Relaxed point defects in Y4CoCu3 (Pm)

Each is one defect in a periodic cell, named by the atoms that it adds and removes. Nearby atoms may have rearranged, and its site needn't be the most stable one. Unless it was free, the lattice is the bulk crystal's, which may come from another functional.

One Y vacancy (Co8Cu24Y31, net moment 1.2 μB), relaxed in r2SCAN:
63
Lattice="-7.1192 8.7726 -0.0277 7.1192 8.7726 0.0277 -7.1238 0 -10.8819" pbc="T T T"
Cu -10.918 6.561 -10.225
Cu -3.798 6.598 -10.197
Y -12.988 8.76 -10.164
Cu -10.926 10.966 -10.196
Cu -3.786 10.966 -10.199
Y -5.869 4.399 -10.136
Y -5.91 8.796 -10.116
Y -5.91 13.136 -10.116
Y -2.252 8.776 -8.862
Y -2.252 13.155 -8.862
Cu -7.328 2.193 -8.826
Y -2.297 4.378 -8.819
Cu -7.409 6.608 -8.84
Y -9.417 8.781 -8.846
Cu -7.409 15.324 -8.84
Cu -7.504 10.966 -8.65
Co -6.885 4.369 -7.456
Y -4.976 6.622 -7.38
Co 0.234 8.79 -7.428
Co -7.019 8.857 -7.396
Y -4.926 10.966 -7.389
Co -7.019 13.074 -7.396
Y -4.976 15.309 -7.38
Y -4.886 2.193 -7.32
Cu -3.379 4.501 -6.166
Y -8.377 6.541 -6.214
Y -1.258 6.618 -6.186
Cu -10.498 8.658 -6.193
Y -1.242 10.966 -6.187
Cu -3.331 8.78 -6.077
Cu -7.787 10.966 -6.132
Cu -3.331 13.152 -6.077
Cu -3.774 10.966 -4.755
Y -5.913 4.408 -4.716
Cu -3.786 6.577 -4.743
Y -5.906 8.826 -4.73
Y 1.206 8.751 -4.688
Y -5.906 13.105 -4.73
Cu -3.786 15.354 -4.743
Y -2.238 0.14 -3.574
Y -2.238 4.247 -3.574
Cu -7.363 10.966 -3.501
Cu -0.302 6.549 -3.408
Cu -7.421 6.61 -3.436
Y -2.289 8.774 -3.408
Cu -0.303 10.966 -3.364
Y -2.289 13.158 -3.408
Co 0.173 4.38 -2.055
Co -6.946 8.778 -2.082
Y -4.961 6.54 -1.981
Y 2.158 6.619 -1.953
Co 0.17 8.781 -2.004
Y -4.958 10.966 -1.959
Co 0.17 13.15 -2.004
Y 2.132 10.966 -1.918
Y -1.244 2.193 -0.796
Y -1.284 6.555 -0.787
Y -1.284 15.377 -0.787
Cu -3.331 4.362 -0.694
Cu 3.788 8.797 -0.666
Y -1.281 10.966 -0.704
Cu -3.327 8.756 -0.645
Cu -3.327 13.175 -0.645

One Co vacancy (Co7Cu24Y32, net moment 0.2 μB), relaxed in r2SCAN:
63
Lattice="-7.1192 8.7726 -0.0277 7.1192 8.7726 0.0277 -7.1238 0 -10.8819" pbc="T T T"
Y -5.845 4.394 -10.157
Cu -10.894 6.593 -10.231
Cu -3.75 6.583 -10.205
Y -13.005 8.773 -10.214
Y -5.843 8.773 -10.156
Cu -10.894 10.952 -10.231
Cu -3.75 10.962 -10.205
Y -5.845 13.151 -10.157
Cu -7.385 2.226 -8.882
Y -9.368 4.398 -8.872
Y -9.358 8.773 -8.9
Y -2.232 8.773 -8.868
Cu -7.385 15.319 -8.882
Y -2.249 4.375 -8.844
Cu -7.365 6.578 -8.836
Cu -7.365 10.967 -8.836
Co -6.897 4.363 -7.484
Co -6.892 8.773 -7.475
Co -6.897 13.182 -7.484
Y -4.901 2.233 -7.441
Y -4.908 6.579 -7.416
Y -4.908 10.966 -7.416
Y -4.901 15.312 -7.441
Y -1.282 6.526 -6.187
Y -8.364 6.58 -6.21
Y -8.364 10.965 -6.21
Y -1.282 11.02 -6.187
Cu -3.315 4.371 -6.087
Cu -10.46 8.773 -6.147
Cu -3.299 8.773 -6.095
Cu -3.315 13.174 -6.087
Cu -3.796 2.18 -4.793
Y -5.866 4.366 -4.752
Cu -3.769 6.57 -4.778
Cu -3.769 10.976 -4.778
Y -5.866 13.179 -4.752
Cu -3.796 15.365 -4.793
Y -5.861 8.773 -4.739
Y 1.296 8.773 -4.613
Y -2.26 4.372 -3.416
Cu -7.364 6.577 -3.422
Cu -0.257 6.584 -3.415
Y -2.243 8.773 -3.429
Y 4.86 8.773 -3.396
Cu -7.364 10.968 -3.422
Cu -0.257 10.961 -3.415
Y -2.26 13.174 -3.416
Co -6.884 8.773 -2.057
Co 0.214 4.386 -2.036
Y -4.923 6.579 -1.987
Co 0.248 8.773 -2.023
Y -4.923 10.966 -1.987
Co 0.214 13.159 -2.036
Y 2.191 6.567 -1.945
Y 2.191 10.978 -1.945
Y -1.229 2.18 -0.763
Y -1.231 6.576 -0.768
Y -1.231 10.969 -0.768
Y -1.229 15.365 -0.763
Cu -3.293 4.386 -0.65
Cu -3.315 8.773 -0.661
Cu -3.293 13.159 -0.65
Cu 3.819 8.773 -0.631

One Cu vacancy (Co8Cu23Y32, net moment 0.1 μB), relaxed in r2SCAN:
63
Lattice="-7.1192 8.7726 -0.0277 7.1192 8.7726 0.0277 -7.1238 0 -10.8819" pbc="T T T"
Y -5.859 4.392 -10.176
Cu -10.893 6.574 -10.228
Cu -3.774 6.584 -10.2
Y -12.978 8.767 -10.204
Y -5.879 8.793 -10.166
Cu -3.765 10.966 -10.209
Y -5.879 13.139 -10.166
Y -2.254 4.381 -8.857
Cu -7.373 6.577 -8.853
Y -9.373 8.778 -8.885
Cu -7.373 15.354 -8.853
Cu -7.36 2.193 -8.85
Y -2.244 8.778 -8.846
Cu -7.396 10.966 -8.847
Y -2.244 13.154 -8.846
Co -6.887 4.377 -7.495
Co -6.919 8.77 -7.496
Co 0.232 8.782 -7.467
Co -6.919 13.162 -7.496
Y -4.943 2.193 -7.37
Y -4.926 6.572 -7.426
Y -4.923 10.966 -7.411
Y -4.926 15.359 -7.426
Y -8.357 6.587 -6.224
Y -1.238 6.572 -6.197
Y -8.353 10.966 -6.207
Y -1.234 10.966 -6.177
Cu -3.302 4.375 -6.093
Cu -10.421 8.784 -6.121
Cu -3.305 8.768 -6.091
Cu -3.305 13.163 -6.091
Cu -3.771 2.193 -4.771
Cu -3.765 6.572 -4.788
Cu -3.768 10.966 -4.775
Cu -3.765 15.36 -4.788
Y -5.86 4.392 -4.732
Y -5.853 8.767 -4.736
Y 1.259 8.767 -4.704
Y -5.853 13.164 -4.736
Y -2.244 4.383 -3.413
Cu -7.379 6.582 -3.419
Cu -0.26 6.577 -3.391
Y -2.26 8.762 -3.428
Y 4.876 8.776 -3.385
Cu -7.338 10.966 -3.407
Cu -0.27 10.966 -3.378
Y -2.26 13.169 -3.428
Co 0.242 4.373 -2.021
Y -4.939 6.563 -1.98
Y 2.18 6.596 -1.952
Co -6.877 8.786 -2.049
Co 0.198 8.783 -2.031
Y -4.884 10.966 -1.961
Y 2.177 10.966 -1.953
Co 0.198 13.148 -2.031
Y -1.219 2.193 -0.758
Y -1.22 6.568 -0.752
Y -1.312 10.966 -0.763
Y -1.22 15.363 -0.752
Cu -3.304 4.385 -0.65
Cu -3.29 8.706 -0.7
Cu -3.29 13.225 -0.7
Cu 3.815 8.774 -0.622
